Relaxed crystal structures

InSbO3 (R3m), relaxed in r2SCAN+rVV10:
{"group": "R3m", "cell": {"a": 5.946, "c": 7.605}, "sites": [["In", "3a", 0, 0, 0], ["Sb", "3a", 0, 0, 0.3937], ["O", "9b", 0.1856, 0.8144, 0.8901]]}

InSbO3 (Pnma), relaxed in r2SCAN+rVV10:
{"group": "Pnma", "cell": {"a": 6.133, "b": 7.97, "c": 5.446}, "sites": [["In", "4b", 0, 0, 0.5], ["Sb", "4c", -0.0178, 0.25, 0.9821], ["O", "4c", 0.045, 0.25, 0.3428], ["O", "8d", 0.1804, 0.0621, 0.8555]]}

InSbO3 (R-3), relaxed in r2SCAN+rVV10:
{"group": "R-3", "cell": {"a": 5.366, "c": 20.009}, "sites": [["In", "6c", 0, 0, 0.3333], ["Sb", "6c", 0, 0, 0.1049], ["O", "18f", 0.3254, -0.0005, 0.0588]]}

InSbO3 (P21/c), relaxed in r2SCAN+rVV10:
{"group": "P2_1/c", "cell": {"a": 11.361, "b": 4.962, "c": 5.798, "beta": 103.41}, "sites": [["In", "4e", 0.1084, 0.0129, 0.8715], ["Sb", "4e", 0.3584, 0.9911, 0.6617], ["O", "4e", 0.0643, 0.6735, 0.6651], ["O", "4e", 0.2102, 0.317, 0.127], ["O", "4e", 0.3162, 0.6806, 0.4431]]}

InSbO3 (P-43m), relaxed in r2SCAN+rVV10:
{"group": "P-43m", "cell": {"a": 10.496}, "sites": [["In", "4e", 0.2463, 0.2463, 0.2463], ["In", "12h", 0.2477, 0.5, 0], ["Sb", "4e", 0.7599, 0.7599, 0.7599], ["Sb", "6f", 0.2828, 0, 0], ["Sb", "6g", 0.2231, 0.5, 0.5], ["O", "12i", 0.1077, 0.1077, 0.604], ["O", "12i", 0.1323, 0.1323, 0.3537], ["O", "12i", 0.3646, 0.3646, 0.8397], ["O", "12i", 0.3909, 0.3909, 0.112]]}

InSbO3 (R-3), relaxed in r2SCAN+rVV10:
{"group": "R-3", "cell": {"a": 14.292, "c": 8.142}, "sites": [["In", "18f", 0.0721, 0.7763, -0.0051], ["Sb", "18f", 0.8101, 0.8478, 0.331], ["O", "18f", 0.7748, 0.8433, 0.0984], ["O", "18f", 0.1101, 0.8687, 0.7443], ["O", "18f", 0.3363, 0.0601, 0.7486]]}

InSbO3 (Pnma), relaxed in r2SCAN+rVV10:
{"group": "Pnma", "cell": {"a": 7.624, "b": 14.575, "c": 10.277}, "sites": [["In", "8d", 0.2679, 0.0086, 0.0082], ["In", "8d", 0.022, 0.1205, 0.7592], ["Sb", "4c", 0.2848, 0.25, 0.9741], ["Sb", "4c", 0.7626, 0.25, 0.9759], ["Sb", "8d", -0.025, 0.1153, 0.2388], ["O", "4c", 0.0142, 0.25, 0.9064], ["O", "4c", 0.5456, 0.25, 0.8585], ["O", "8d", 0.2821, 0.1367, 0.867], ["O", "8d", 0.7702, 0.1192, 0.8909], ["O", "8d", 0.9304, 0.0057, 0.1318], ["O", "8d", 1.0258, 0.0269, 0.379], ["O", "8d", 0.2237, 0.0985, 0.1628]]}

InSbO3 (Pna21), relaxed in r2SCAN+rVV10:
{"group": "Pna2_1", "cell": {"a": 7.687, "b": 10.242, "c": 14.636}, "sites": [["In", "4a", 0.0119, 0.2392, 0], ["In", "4a", 0.0369, 0.247, 0.2573], ["In", "4a", 0.214, 0.4936, 0.3996], ["In", "4a", 0.255, 0.4979, 0.8817], ["Sb", "4a", 0.025, 0.2417, 0.774], ["Sb", "4a", 0.0141, 0.2381, 0.5023], ["Sb", "4a", 0.2249, 0.527, 0.639], ["Sb", "4a", 0.2412, 0.9828, 0.638], ["O", "4a", 0.0105, 0.081, 0.1659], ["O", "4a", 0.0162, 0.6372, 0.3787], ["O", "4a", 0.0451, 0.5976, 0.9417], ["O", "4a", 0.0517, 0.3587, 0.1189], ["O", "4a", 0.0574, 0.1487, 0.3844], ["O", "4a", 0.0777, 0.1175, 0.8708], ["O", "4a", 0.1981, 0.6376, 0.7509], ["O", "4a", 0.1768, 0.9104, 0.5102], ["O", "4a", 0.2339, 0.8342, 0.9832], ["O", "4a", 0.2229, 0.8407, 0.2921], ["O", "4a", 0.2459, 0.6383, 0.5285], ["O", "4a", 0.2172, 0.4048, 0.2682]]}

InSbO3 (Pccn), relaxed in r2SCAN+rVV10:
{"group": "Pccn", "cell": {"a": 14.449, "b": 10.257, "c": 7.708}, "sites": [["In", "8e", 0.0112, 0.0106, 0.2747], ["In", "8e", 0.1106, 0.754, 0.0089], ["Sb", "8e", 0.2574, 0.9739, 0.2676], ["Sb", "8e", 0.1191, 0.2363, 0.9751], ["O", "8e", 0.2799, 0.8936, 0.5231], ["O", "8e", 0.1367, 0.8917, 0.3199], ["O", "8e", 0.1187, 0.8702, 0.7386], ["O", "8e", 0.0084, 0.127, 0.9267], ["O", "8e", 0.0292, 0.3761, 0.0267], ["O", "8e", 0.1003, 0.1666, 0.2232]]}

InSbO3 (P21/c), relaxed in r2SCAN+rVV10:
{"group": "P2_1/c", "cell": {"a": 10.274, "b": 5.225, "c": 5.278, "beta": 94.37}, "sites": [["In", "4e", 0.1045, 0.0216, 0.2601], ["Sb", "4e", 0.3537, 1.0061, 0.7422], ["O", "4e", -0.0178, 0.2535, -0.008], ["O", "4e", 0.2518, 0.2888, 0.5117], ["O", "4e", 0.2859, 0.8065, 0.4204]]}

InSbO3 (C2), relaxed in r2SCAN+rVV10:
{"group": "C2", "cell": {"a": 14.621, "b": 10.74, "c": 8.2, "beta": 117.83}, "sites": [["In", "4c", 0.8609, 0.285, 0.475], ["In", "4c", 0.8735, 0.755, 0.4764], ["In", "4c", 0.3054, 0.0233, 0.7308], ["In", "4c", 0.4545, -0.0002, 0.2702], ["Sb", "4c", 0.0722, 0.0224, 0.7279], ["Sb", "4c", 0.1843, 0.0156, 0.254], ["Sb", "2a", 0, 0.2816, 0], ["Sb", "2a", 0, 0.7097, 0], ["Sb", "4c", 0.2558, 0.2812, 0.0031], ["O", "4c", 0.1819, 0.1615, 0.7781], ["O", "4c", 0.2636, 0.1771, 0.2107], ["O", "4c", 0.3963, 0.0942, 0.0121], ["O", "4c", 0.1899, 0.9188, 0.7495], ["O", "4c", 0.3151, 0.9442, 0.2827], ["O", "4c", 0.383, 0.844, 0.0545], ["O", "4c", 0.4178, 0.1484, 0.7235], ["O", "4c", 0.4208, 0.8815, 0.7584], ["O", "4c", 0.2085, 0.1216, 0.471], ["O", "4c", 0.2163, 0.8732, 0.4463], ["O", "2b", 0, 0.1257, 0.5], ["O", "2b", 0, 0.8872, 0.5], ["O", "2b", 0, 0.3682, 0.5], ["O", "2b", 0, 0.6315, 0.5]]}

InSbO3 (C2/c), relaxed in r2SCAN+rVV10:
{"group": "C2/c", "cell": {"a": 14.6, "b": 10.606, "c": 16.687, "beta": 117.69}, "sites": [["In", "8f", 0.8819, 0.2634, 0.4926], ["In", "8f", 0.8531, 0.7392, 0.4783], ["In", "8f", 0.3035, 0.0126, 0.1111], ["In", "8f", 0.4537, 0.9857, 0.3841], ["Sb", "8f", 0.0727, 0.0085, 0.1123], ["Sb", "8f", 0.1872, -0.0029, 0.3795], ["Sb", "4e", 0, 0.2692, 0.25], ["Sb", "4e", 0, 0.6942, 0.25], ["Sb", "8f", 0.2552, 0.2634, 0.2463], ["O", "8f", 0.1856, 0.143, 0.1378], ["O", "8f", 0.2611, 0.1494, 0.3408], ["O", "8f", 0.3948, 0.0783, 0.2528], ["O", "8f", 0.1883, 0.8981, 0.1203], ["O", "8f", 0.3207, 0.9197, 0.4037], ["O", "8f", 0.3846, 0.8254, 0.2852], ["O", "8f", 0.4235, 0.134, 0.1124], ["O", "8f", 0.4209, 0.8692, 0.1349], ["O", "8f", 0.2299, 0.1245, 0.4803], ["O", "8f", 0.2045, 0.8807, 0.4848], ["O", "8f", 0.0032, 0.1185, -0.0004], ["O", "8f", -0.0245, 0.3726, -0.0088]]}

InSbO3 (P21/c), relaxed in r2SCAN+rVV10:
{"group": "P2_1/c", "cell": {"a": 7.656, "b": 11.017, "c": 7.399, "beta": 115.81}, "sites": [["In", "4e", -0.0079, 0.2414, -0.0076], ["In", "4e", 0.2618, -0.0033, 0.3067], ["Sb", "4e", 0.5008, 0.2533, 0.3641], ["Sb", "4e", 0.1898, -0.0007, 0.7749], ["O", "4e", 0.2768, 0.1645, 0.1533], ["O", "4e", 0.062, 0.4148, -0.1059], ["O", "4e", 0.4961, 0.117, 0.5447], ["O", "4e", 0.2918, 0.8235, 0.6886], ["O", "4e", 0.1687, 0.9208, 0.0081], ["O", "4e", -0.0184, 0.1437, 0.7324]]}

InSbO3 (Pnma), relaxed in r2SCAN+rVV10:
{"group": "Pnma", "cell": {"a": 7.453, "b": 13.808, "c": 10.923}, "sites": [["In", "8d", 1.0061, 0.9993, 0.2428], ["In", "8d", 0.1927, 0.1265, 0.9902], ["Sb", "4c", 0.1867, 0.25, 0.243], ["Sb", "4c", 0.4378, 0.25, 0.7298], ["Sb", "8d", 0.6848, 0.0982, 0.9959], ["O", "8d", 0.0468, 0.1415, 0.1678], ["O", "8d", 0.8707, 0.0301, 0.4163], ["O", "4c", 0.3271, 0.25, 0.0904], ["O", "4c", 0.1705, 0.25, 0.8736], ["O", "8d", 0.5363, 0.1422, 0.8308], ["O", "8d", 0.9274, 0.084, 0.9185], ["O", "8d", 0.7509, 0.9942, 0.1446]]}

InSbO3 (P41), relaxed in r2SCAN+rVV10:
{"group": "P4_1", "cell": {"a": 5.469, "c": 10.349}, "sites": [["In", "4a", 0.2243, 0.8212, 0], ["Sb", "4a", 0.695, 0.1812, 0.9927], ["O", "4a", 0.924, 0.0185, 0.1143], ["O", "4a", 0.4179, 0.0828, 0.1135], ["O", "4a", 0.5778, -0.1239, 0.9057]]}

InSbO3 (P21), relaxed in r2SCAN+rVV10:
{"group": "P2_1", "cell": {"a": 8.646, "b": 5.394, "c": 10.453, "beta": 112.34}, "sites": [["In", "2a", 0.018, 0, 0.1055], ["In", "2a", 0.0232, 0.4426, 0.3768], ["In", "2a", 0.3365, 0.943, 0.9832], ["Sb", "2a", 0.2598, 0.9503, 0.4316], ["Sb", "2a", 0.2955, 0.4942, 0.727], ["Sb", "2a", 0.3435, 0.4502, 0.1778], ["O", "2a", 0.0704, 0.7737, 0.2878], ["O", "2a", 0.1079, 0.1136, 0.5076], ["O", "2a", 0.1607, 0.2329, 0.2734], ["O", "2a", 0.1589, 0.7351, 0.0438], ["O", "2a", 0.1874, 0.2511, 0.0142], ["O", "2a", 0.2031, 0.8026, 0.7777], ["O", "2a", 0.2458, 0.6114, 0.5382], ["O", "2a", 0.4612, 0.5896, 0.0558], ["O", "2a", 0.4692, 0.104, 0.1949]]}

BiInO3 (P21), relaxed in r2SCAN+rVV10:
{"group": "P2_1", "cell": {"a": 8.723, "b": 5.468, "c": 10.485, "beta": 112.52}, "sites": [["In", "2a", 0.0194, 0, 0.1017], ["In", "2a", 0.023, 0.4454, 0.3723], ["In", "2a", 0.3353, 0.939, 0.9841], ["Bi", "2a", 0.2655, 0.9521, 0.4368], ["Bi", "2a", 0.2891, 0.4691, 0.7293], ["Bi", "2a", 0.3452, 0.4437, 0.1844], ["O", "2a", 0.0623, 0.7818, 0.2841], ["O", "2a", 0.1039, 0.1257, 0.513], ["O", "2a", 0.1548, 0.2427, 0.2663], ["O", "2a", 0.1568, 0.7361, 0.0418], ["O", "2a", 0.1857, 0.2488, 0.0065], ["O", "2a", 0.2065, 0.813, 0.775], ["O", "2a", 0.2537, 0.5889, 0.5298], ["O", "2a", 0.4729, 0.6038, 0.0582], ["O", "2a", 0.4598, 0.0729, 0.2013]]}

BiInO3 (P21/c), relaxed in r2SCAN+rVV10:
{"group": "P2_1/c", "cell": {"a": 7.873, "b": 11.138, "c": 7.398, "beta": 117.24}, "sites": [["In", "4e", -0.0161, 0.2419, -0.0241], ["In", "4e", 0.2656, 0.0023, 0.3119], ["Bi", "4e", 0.5077, 0.2615, 0.3607], ["Bi", "4e", 0.1895, 0.0085, 0.7768], ["O", "4e", 0.2646, 0.1628, 0.1377], ["O", "4e", 0.0724, 0.4161, -0.0959], ["O", "4e", 0.4953, 0.1148, 0.5534], ["O", "4e", 0.2984, 0.8282, 0.7117], ["O", "4e", 0.1795, 0.9141, 0.024], ["O", "4e", -0.0375, 0.1506, 0.712]]}
